Relaxed structures from a DFT study of interstitial H near the interface of amorphous Al2O3 on amorphous In3GaZn2O8

They can include metastable forms and reference structures, such as a clean host or a free molecule. Learned potentials proposed many of the starting structures, and made any amorphous part.

A periodic cell (Al104Ga20HIn60O316Zn40, charge +1), relaxed in HSE06:
541
Lattice="11 11 0 -11 11 0 0 0 26.1985" pbc="T T T"
O -3.464 9.464 0.246
O 7.538 9.468 0.246
O 0.333 10.059 0.201
O 0.328 21.06 0.201
In -2.749 3.516 0.395
In -2.752 14.521 0.399
O -5.464 7.182 0.613
O 5.535 7.183 0.615
In 2.587 3.755 0.659
In 2.587 14.758 0.652
Zn -4.077 11.224 0.8
Zn 6.918 11.227 0.794
Zn -7.41 11.346 0.763
Zn 3.6 11.339 0.766
O -1.757 5.165 1.027
Ga -5.253 5.301 1.045
O -1.752 16.166 1.025
Ga -5.252 16.302 1.049
In 3.466 7.465 1.093
O 1.312 7.706 1.135
In -1.62 9.084 1.084
O -5.003 14.189 1.143
O 5.997 14.197 1.139
In 3.468 18.466 1.088
O 1.315 18.71 1.13
In -1.618 20.087 1.08
O 3.877 5.22 1.418
In 0.104 6.003 1.417
O 3.876 16.223 1.418
In 0.109 17.005 1.409
Zn 0.068 2.407 1.61
Zn 0.065 13.418 1.602
O -1.805 2.253 1.709
O -7.724 9.678 1.739
O 3.275 9.672 1.745
O -1.806 13.257 1.711
Zn -9.662 9.706 1.944
Zn 1.337 9.705 1.944
O -7.687 13.034 1.919
O 3.311 13.036 1.916
O 1.06 3.967 2.273
O 1.054 14.983 2.263
O -1.533 7.484 2.41
O -5.123 11.125 2.442
O 5.865 11.132 2.432
O -1.524 18.484 2.404
O -2.129 10.49 2.589
O 8.873 10.491 2.586
O -10.117 11.789 2.574
O 0.871 11.795 2.565
Zn -2.528 5.72 2.727
Zn -2.518 16.721 2.727
O -4.471 5.669 2.761
In -5.63 13.125 2.785
In 5.368 13.132 2.776
O -4.46 16.666 2.758
O -7.073 7.275 3.142
O 3.921 7.263 3.147
Zn 4.14 5.172 3.419
Zn 4.153 16.181 3.419
Zn -2.109 2.704 3.54
Ga -0.655 11.083 3.501
Ga 10.345 11.083 3.501
Ga -8.632 12.529 3.478
Ga 2.36 12.526 3.465
Zn -2.103 13.702 3.546
O 0.585 6.491 3.607
In -6.716 9.449 3.564
O 0.267 9.435 3.635
In 4.271 9.435 3.577
O 0.591 17.504 3.614
O 0.267 20.436 3.636
O -1.548 4.489 4.024
O -3.823 12.961 3.961
O 7.174 12.958 3.953
O -1.54 15.49 4.028
Ga -0.782 7.724 4.116
Ga -0.778 18.734 4.109
O -4.853 8.938 4.219
O 6.15 8.927 4.187
In -3.717 10.696 4.165
In 7.269 10.696 4.151
O -6.251 14.509 4.197
O 4.741 14.505 4.194
In 0.665 4.427 4.312
Zn 2.328 7.093 4.296
O 3.522 11.331 4.294
O -7.432 11.357 4.29
In 0.669 15.44 4.309
Zn 2.34 18.103 4.294
O -0.948 1.471 4.617
In -4.548 6.909 4.595
In 6.445 6.903 4.583
O -0.963 12.458 4.628
O 2.685 5.261 4.838
O 2.689 16.268 4.835
O 1.794 2.57 4.887
O 1.784 13.576 4.867
O -2.442 7.133 5.011
O -2.443 18.137 5
O -8.036 8.707 5.226
O 2.966 8.682 5.239
Zn 1.207 9.474 5.378
Zn 1.201 20.483 5.387
O -2.17 10.154 5.62
O 8.824 10.168 5.601
In -4.654 13.895 5.628
In 6.332 13.875 5.622
O -4.132 4.989 5.69
O -4.117 15.998 5.69
O -0.138 8.085 5.891
O -0.153 19.105 5.896
Zn -6.62 11.518 6.042
O -4.591 11.512 6.029
Zn 4.336 11.492 6.046
O 6.353 11.478 5.991
In -2.026 4.978 6.055
In -2.015 15.987 6.058
In 3.152 3.863 6.201
In 3.15 14.854 6.186
O 0.121 4.844 6.287
O -5.81 6.946 6.28
O 5.211 6.953 6.289
O 0.128 15.857 6.293
Zn 1.189 1.591 6.53
In -1.867 12.031 6.499
In 9.175 12.041 6.486
Zn 1.178 12.566 6.484
O -6.44 13.395 6.628
O 4.543 13.377 6.616
O -2.867 2.939 6.757
O -2.86 13.958 6.786
In -2.118 19.403 6.823
In -2.093 8.398 6.858
O 1.211 10.641 6.865
O -9.816 10.657 6.87
Zn 0.394 6.563 7.062
In 3.904 8.245 7.133
In -7.081 8.279 7.107
Zn 0.4 17.582 7.056
Zn -5.138 5.461 7.313
Zn -5.107 16.475 7.325
O -0.377 2.008 7.509
O -0.383 12.989 7.466
O -1.64 6.4 7.643
O -6.648 10.31 7.609
O 4.33 10.281 7.619
O -1.629 17.43 7.643
O 2.145 13.804 7.722
O 2.155 2.83 7.753
O 1.811 7.742 7.874
O 1.805 18.777 7.853
O 7.21 8.748 8.003
O -3.804 8.756 7.99
In -4.521 10.778 8.038
In 6.455 10.756 8
O 4.205 4.714 8.089
O 4.188 15.695 8.1
Ga 0.948 9.45 8.208
Ga 0.947 20.473 8.222
O 8.377 11.551 8.401
O -2.607 11.579 8.465
In -6.965 13.55 8.711
In 4.018 13.531 8.699
O -0.791 9.09 8.753
O -0.796 20.173 8.834
O -4.162 4.816 8.932
O 5.969 12.71 8.93
In -3.19 13.804 8.885
In 7.801 13.754 8.853
O -4.135 15.827 8.937
O -5.017 12.73 8.976
In 0.386 13.972 9.044
In 0.382 3.002 9.107
O -6.624 8.049 9.217
O 4.391 8.017 9.239
Zn -2.344 5.585 9.253
Zn -2.336 16.619 9.252
O -1.555 3.826 9.718
Zn 2.258 7.502 9.829
O 1.834 9.649 9.827
O -9.143 9.668 9.824
In -7.014 10.135 9.832
O -1.483 14.881 9.752
Zn 2.35 18.538 9.784
In -4.431 8.151 9.876
In 6.568 8.159 9.893
In 3.965 10.095 9.855
In 4.806 5.236 10.046
O -7.708 12.093 10.009
O 3.29 12.071 10.008
In 4.889 16.181 10.054
O -4.911 10.171 10.207
O 6.072 10.186 10.188
In 9.302 11.057 10.177
Ga -0.854 8.069 10.326
In -1.76 11.172 10.297
O -0.116 1.313 10.362
O 1.795 3.755 10.408
O -2.494 7.194 10.412
O -0.106 12.346 10.373
O 1.795 14.673 10.376
O -2.473 18.203 10.439
Ga -0.821 19.054 10.356
O 0.585 17.932 10.596
O 0.515 6.925 10.665
Zn 1.526 11.426 10.665
Zn -9.462 11.45 10.654
O -6.393 14.293 10.735
O 4.624 14.25 10.728
Zn 5.979 12.603 10.927
O 7.988 12.643 10.893
O -2.992 12.811 10.942
Zn -5.005 12.779 10.984
O 3.244 17.306 11.043
O 3.193 6.311 11.063
O 6.008 6.518 11.142
O -4.988 6.529 11.156
O -1.174 9.537 11.516
Ga 3.008 13.739 11.562
Ga -8.032 13.789 11.57
O -1.113 20.496 11.563
In 1.464 16.28 11.67
In -1.779 2.949 11.876
In 1.397 5.319 11.866
In -1.657 14.12 11.896
O -7.307 9.517 11.972
O 3.701 9.526 12.016
Zn -3.127 6.391 12.15
Zn -3.156 17.406 12.168
In -6.517 7.482 12.304
In 4.47 7.486 12.287
O -8.897 12.306 12.333
O 2.107 12.303 12.328
O -0.166 3.978 12.453
O -3.061 4.528 12.61
O -0.153 15.386 12.617
O -4.811 8.589 12.736
O 6.208 8.561 12.723
O -5.638 12.242 12.713
O 5.313 12.224 12.69
O -3.04 15.55 12.652
Zn 5.484 10.338 12.808
Zn -5.512 10.361 12.755
O 2.826 15.102 12.82
O 2.873 4.102 12.861
O -0.975 1.388 13.335
Ga -1.104 8.964 13.297
O -0.953 12.528 13.279
Ga -1.121 19.918 13.334
O -2.349 7.604 13.499
In -8.672 9.392 13.493
Ga 0.84 1.424 13.619
Ga 0.864 12.421 13.628
O -2.355 18.564 13.556
O 0.586 8.366 13.739
In 2.435 9.415 13.654
O 0.579 19.211 13.731
O 0.86 5.66 14.025
O 3.399 7.51 14.004
O -7.622 7.63 14.024
Al -0.053 4.196 14.181
Ga 5.873 13.024 14.222
O 5.632 14.87 14.239
Al -3.523 4.197 14.278
Ga -5.106 13.045 14.25
O -5.326 14.886 14.264
Al -3.482 15.209 14.324
Zn 3.84 4.483 14.378
Al 0.051 15.248 14.35
Zn 3.765 15.377 14.394
O -3.302 13.413 14.524
O 7.679 13.404 14.459
In 7.075 8.517 14.614
In -3.895 8.556 14.598
O -9.642 10.866 14.55
O 1.297 10.909 14.564
O 6.333 10.474 14.694
O 0.93 2.853 14.762
O 9.444 9.924 14.841
O -1.622 9.963 14.801
O -4.821 10.439 14.756
O 0.917 13.805 14.806
O 1.211 16.47 14.811
Al 0.699 7.08 14.961
O -1.571 4.47 15.054
O -1.537 15.498 15.11
Al 0.761 18.119 15.125
In -1.816 12.126 15.216
In 9.12 12.089 15.223
O -3.753 5.676 15.353
O -3.731 16.677 15.406
H -6.91 10.019 15.565
O 3.044 9.369 15.714
O -7.74 9.537 15.697
O 4.027 5.767 15.916
Al -2.062 5.949 15.947
O -0.853 7.263 15.853
Al -7.31 7.613 15.868
Al 3.613 7.624 15.854
O -5.403 7.675 15.925
O 5.221 12.58 15.947
O 3.99 16.787 15.852
O -0.819 18.261 15.936
O 5.598 7.674 15.955
O -5.756 12.589 15.976
Al -2.054 16.965 16.014
O 1.89 6.885 16.212
O 2.988 3.536 16.305
Al -1.278 8.981 16.297
Al 1.803 10.504 16.268
Al -9.207 10.559 16.285
Al 6.124 11.075 16.317
O 2.964 14.545 16.273
Al -1.272 19.977 16.343
Al -5.279 5.832 16.377
Al 5.742 5.855 16.421
Al -4.813 11.111 16.367
O 1.973 18.218 16.361
Al 1.21 2.664 16.536
Al 2.211 16.259 16.514
O -2.975 8.515 16.61
O 8.043 8.49 16.631
Al 1.213 13.62 16.591
O -0.629 2.064 16.702
Al 2.349 5.203 16.701
O -0.64 13.038 16.739
O -3.135 11.417 16.8
O 7.816 11.408 16.795
O 0.253 9.717 16.931
O 2.064 12.116 16.875
O -8.947 12.158 16.864
O 0.298 20.72 16.92
O 0.617 4.338 17.024
Al -6.484 13.891 16.985
Al 4.483 13.884 16.965
O 0.552 15.286 17.093
O 5.694 15.189 17.219
O -5.295 15.196 17.26
Al -1.247 3.594 17.384
O 5.471 9.848 17.402
O -5.534 9.87 17.395
Al -1.242 14.587 17.414
O -2.137 5.173 17.535
Al -4.512 8.268 17.49
Al 6.507 8.28 17.506
O -2.133 16.176 17.596
O -2.986 13.904 17.84
O 8.016 13.9 17.822
O -4.408 6.414 17.945
O -7.072 7.779 17.88
O 3.825 7.751 17.865
O -4.406 17.425 17.98
Al -3.767 4.471 18.104
Al -3.762 15.47 18.142
O 2.561 10.244 18.218
O -8.415 10.252 18.159
Al 4.06 9.403 18.349
Al 7.897 12.247 18.347
O 2.468 16.349 18.307
Al -6.911 9.423 18.395
Al -3.079 12.251 18.36
O 2.51 5.319 18.452
O -6.823 13.044 18.47
O 4.175 13.044 18.462
Al 0.803 9.629 18.673
Al -8.48 12.149 18.72
Al 2.522 12.121 18.716
Al 0.828 20.628 18.671
O 1.405 2.597 18.766
O 1.405 13.575 18.752
Al 2.691 17.974 18.87
Al 2.675 6.976 18.955
Al 1.08 15.401 19.024
Al 1.07 4.395 19.085
O -4.548 11.63 19.147
O -0.82 3.512 19.176
O 1.292 8.011 19.163
O -4.231 8.557 19.24
O 6.447 11.633 19.159
O -0.827 14.503 19.208
O 1.325 19.026 19.174
O -0.862 20.119 19.245
O 6.789 8.566 19.255
O -0.875 9.116 19.28
O -1.685 11.907 19.385
O 9.319 11.896 19.351
O 0.019 16.78 19.447
Al -0.132 1.87 19.517
O 0.005 5.775 19.45
O -10.198 11.232 19.527
Al -0.129 12.872 19.537
O 0.77 11.223 19.555
Al -3.824 6.824 19.682
Al -3.817 17.835 19.707
O -3.537 4.773 19.857
Al -1.603 5.064 19.945
Al -0.372 7.46 19.911
O -3.538 15.779 19.89
Al -1.59 16.069 19.939
Al -0.357 18.461 19.904
O -2.113 6.835 20.019
Al -5.94 12.575 19.974
Al 5.05 12.576 19.969
O -2.101 17.843 20.021
O 4.497 9.39 20.138
O -6.502 9.402 20.154
Al -4.646 10.017 20.297
Al 6.343 10.026 20.29
Al -1.539 10.378 20.272
Al 9.45 10.368 20.25
O -7.674 11.901 20.397
O 3.322 11.903 20.401
O 3.402 6.805 20.549
O 3.415 17.79 20.484
O 1.838 15.32 20.845
O 1.811 4.331 20.894
O -5.094 6.421 20.873
O 5.901 6.43 20.889
O -5.114 13.867 20.976
O 5.884 13.869 20.967
O -3.054 10.231 21.062
O 7.944 10.239 21.057
O 0.433 1.922 21.249
Al -6.21 7.789 21.274
Al 4.791 7.802 21.297
O 0.443 12.925 21.263
Al -4.893 15.672 21.333
Al 6.102 15.669 21.325
O -5.453 11.405 21.376
O 5.541 11.405 21.378
O -8.941 9.846 21.543
O 2.05 9.841 21.548
Al -7.229 10.517 21.487
Al 3.763 10.51 21.48
Al -10.062 11.212 21.453
Al 0.934 11.211 21.468
O -1.2 4.66 21.623
Al 2.91 5.521 21.643
O 0.111 7.453 21.623
O -1.2 15.676 21.624
Al 2.914 16.523 21.592
O 0.102 18.473 21.62
O -0.613 10.435 21.743
O 10.395 10.425 21.713
O -4.873 8.826 21.948
O 6.126 8.837 21.959
Al 1.343 3.118 22.084
Al 1.362 14.134 22.063
O 4.327 4.601 22.218
O 4.327 15.61 22.201
Al -4.514 12.709 22.311
Al 6.479 12.716 22.302
Al 1.662 8.173 22.388
Al 1.663 19.173 22.373
Al 0.069 5.777 22.514
Al 0.065 16.786 22.504
O -7.413 8.261 22.566
O 3.587 8.284 22.585
Al -3.485 9.599 22.65
Al 7.518 9.608 22.646
O -2.857 13.319 22.694
O 8.14 13.317 22.69
O 1.845 17.318 22.749
O -3.853 4.873 22.832
O 1.843 6.321 22.795
O -3.852 15.875 22.842
Al -2.208 4.125 22.981
O -8.269 13.437 23.009
O 2.736 13.448 23.007
Al -2.205 15.132 22.977
O 0.597 4.06 23.325
O -7.049 10.933 23.287
O 3.951 10.941 23.284
O 0.608 15.071 23.308
Al -0.592 10.008 23.431
O -10.011 11.435 23.413
O 0.997 11.436 23.429
Al -0.586 21.007 23.41
O -2.066 8.917 23.463
O -4.013 11.1 23.55
Al -6.885 14.417 23.52
Al 4.116 14.434 23.514
O -2.062 19.919 23.451
O 6.994 11.107 23.555
O -5.445 13.399 23.691
O 5.556 13.412 23.685
O -1.232 5.903 23.753
O -1.225 16.908 23.755
O 0.709 19.82 23.849
O 0.702 8.817 23.858
Al -8.382 11.875 23.871
Al 2.625 11.889 23.875
O -6.039 6.439 24.101
O 4.963 6.45 24.099
Al -4.489 5.772 24.239
Al -6.902 7.907 24.2
Al 4.098 7.917 24.213
Al -4.49 16.777 24.245
Al -5.619 10.812 24.337
Al 5.379 10.816 24.333
Al -2.459 12.543 24.259
Al 8.522 12.524 24.252
Al -1.799 7.396 24.407
Al -1.799 18.401 24.403
O 9.804 11.327 24.544
O -1.681 3.368 24.599
O -1.193 11.333 24.558
O -1.672 14.373 24.595
O -3.493 7.131 24.829
O -5.659 9.105 24.798
O 5.341 9.114 24.808
O -3.491 18.137 24.831
Al 0.068 14.833 24.947
Al 0.057 3.824 24.962
Al 0.502 0.589 25.345
O 2.775 8.053 25.348
Al 0.514 11.594 25.347
O -7.011 14.387 25.304
O 3.991 14.399 25.299
O 2.776 19.049 25.338
O -8.679 11.606 25.541
O 2.331 11.618 25.548
O -4.419 4.633 25.591
Al 0.974 8.409 25.619
O -3.557 12.798 25.642
O 7.44 12.795 25.643
Al -5.333 13.58 25.593
Al 5.666 13.589 25.587
O -4.421 15.638 25.597
Al 0.975 19.41 25.613
O 0.421 2.303 25.847
O -0.787 7.782 25.789
Al -4.5 8.221 25.81
Al 6.501 8.224 25.814
O -5.829 11.759 25.828
O 5.169 11.767 25.821
O 0.429 13.314 25.841
O -0.784 18.786 25.783
O 1.006 4.913 25.976
O 1.013 15.923 25.963
